Relaxed structures: ZnO/Mg0.25Zn0.75O on Mg0.125Zn0.875O(10−10)

Each layer is strained to the substrate's lattice, and an alloy is one quasirandom cell.

Bulk Mg0.25Zn0.75O, strained in its (10-10) plane (4 Mg, 16 O and 12 Zn atoms), relaxed in r2SCAN+rVV10:
32
Lattice="10.424 0 0 0 6.458 0 0 -3.229 5.5988" pbc="T T T"
O 0.663 1.611 0.938
Zn 3.902 1.59 0.934
O 5.883 1.613 0.934
Zn 9.109 1.628 0.927
O 0.666 4.849 0.936
O 5.883 4.836 0.928
Zn 9.114 4.832 0.922
Zn 3.903 4.865 0.941
Mg 1.275 0.001 1.864
O 3.243 -0.001 1.886
Zn 6.508 -0.012 1.87
O 8.496 0 1.866
Zn 1.302 3.229 1.853
O 3.286 3.227 1.867
Mg 6.482 3.231 1.867
O 8.454 3.231 1.863
O 0.676 0.004 3.727
Mg 3.898 -0.007 3.731
O 5.864 0.009 3.736
Zn 9.119 0.012 3.742
O 0.671 3.229 3.727
Zn 3.897 3.233 3.748
O 5.879 3.219 3.726
Zn 9.117 3.227 3.719
Zn 1.289 -1.61 4.674
O 3.27 -1.607 4.668
Zn 6.497 -1.62 4.654
O 8.482 -1.613 4.658
Zn 1.299 1.615 4.675
O 3.284 1.603 4.668
Mg 6.49 1.618 4.667
O 8.461 1.621 4.662

A superlattice of the two layers (8 Mg, 64 O and 56 Zn atoms), relaxed in r2SCAN:
128
Lattice="10.424 0 0 0 6.458 0 0 0 22.3818" pbc="T T T"
O 0.659 1.611 0.926
Zn 3.898 1.607 0.92
O 5.877 1.611 0.92
Zn 9.105 1.612 0.92
O 0.663 4.841 0.924
Zn 3.9 4.842 0.928
O 5.879 4.839 0.917
Zn 9.111 4.843 0.915
Zn 1.292 3.226 1.861
O 3.268 3.223 1.857
Zn 6.5 3.228 1.862
O 8.479 3.229 1.854
Zn 1.291 6.455 1.862
O 3.267 6.455 1.859
Zn 6.5 6.451 1.861
O 8.478 6.455 1.855
O 0.661 3.226 3.725
Zn 3.898 3.226 3.723
O 5.874 3.225 3.728
Zn 9.109 3.227 3.72
O 0.661 6.455 3.726
Zn 3.898 6.455 3.724
O 5.874 6.455 3.727
Zn 9.109 6.456 3.721
Zn 1.291 1.612 4.661
O 3.267 1.612 4.658
Zn 6.504 1.612 4.662
O 8.48 1.613 4.656
Zn 1.291 4.841 4.661
O 3.268 4.84 4.657
Zn 6.503 4.84 4.662
O 8.48 4.841 4.656
O 0.662 1.613 6.527
Zn 3.899 1.614 6.523
O 5.875 1.614 6.529
Zn 9.11 1.613 6.522
O 0.662 4.842 6.527
Zn 3.898 4.841 6.523
O 5.875 4.841 6.529
Zn 9.11 4.843 6.522
Zn 1.294 3.228 7.461
O 3.27 3.228 7.461
Zn 6.504 3.227 7.466
O 8.48 3.228 7.456
Zn 1.292 6.456 7.463
O 3.268 6.457 7.456
Zn 6.506 6.457 7.462
O 8.482 6.457 7.459
O 0.664 0 9.33
Zn 3.898 0.001 9.321
O 5.874 0.002 9.326
Zn 9.112 0.001 9.326
O 0.661 3.229 9.324
Zn 3.902 3.229 9.328
O 5.878 3.23 9.334
Zn 9.109 3.23 9.321
Zn 1.291 1.62 10.262
O 3.269 1.614 10.26
Zn 6.502 1.61 10.27
O 8.481 1.617 10.259
Zn 1.291 4.839 10.262
O 3.268 4.845 10.257
O 8.481 4.844 10.26
Zn 6.502 4.852 10.266
O 0.667 1.61 12.128
Zn 3.902 1.597 12.125
O 5.88 1.624 12.138
Zn 9.114 1.632 12.124
O 5.876 4.846 12.131
Zn 9.115 4.833 12.126
O 0.667 4.852 12.129
Zn 3.898 4.865 12.122
Mg 1.282 0.003 13.045
Zn 1.299 3.231 13.045
O 3.245 0.001 13.071
Zn 6.509 0.001 13.066
O 8.493 0.004 13.057
O 3.282 3.232 13.052
Mg 6.488 3.24 13.054
O 8.452 3.233 13.06
O 0.678 0.005 14.904
O 5.86 0.02 14.93
Zn 9.121 0.014 14.928
O 0.669 3.23 14.918
Zn 3.9 3.235 14.929
O 5.884 3.223 14.91
Zn 9.115 3.229 14.916
Mg 3.897 6.452 14.913
O 3.286 1.602 15.844
Zn 6.495 4.845 15.844
O 3.273 4.855 15.846
O 8.48 4.851 15.847
Zn 1.301 1.614 15.856
Mg 6.495 1.627 15.855
O 8.459 1.621 15.852
Zn 1.291 4.851 15.856
O 0.668 1.623 17.718
Zn 3.903 1.634 17.716
O 5.884 1.606 17.709
Zn 9.114 1.604 17.709
O 0.664 4.836 17.72
Zn 3.9 4.821 17.713
O 5.882 4.85 17.723
Zn 9.109 4.859 17.713
Zn 1.299 0 18.634
O 8.45 0.003 18.646
Mg 1.281 3.23 18.639
O 8.491 3.23 18.647
O 3.282 6.456 18.645
Mg 6.483 0.006 18.652
O 3.244 3.227 18.661
Zn 6.504 3.22 18.651
O 0.68 3.23 20.498
Mg 3.895 3.219 20.501
O 5.857 3.242 20.515
Zn 9.122 3.239 20.518
O 5.884 6.44 20.509
O 0.667 6.455 20.505
Zn 3.9 6.457 20.523
Zn 9.113 6.454 20.502
Zn 1.293 1.612 21.447
O 3.273 1.621 21.436
Zn 6.497 1.613 21.424
O 8.48 1.616 21.435
Zn 1.302 4.844 21.446
O 3.285 4.824 21.436
Mg 6.499 4.839 21.448
O 8.46 4.846 21.438
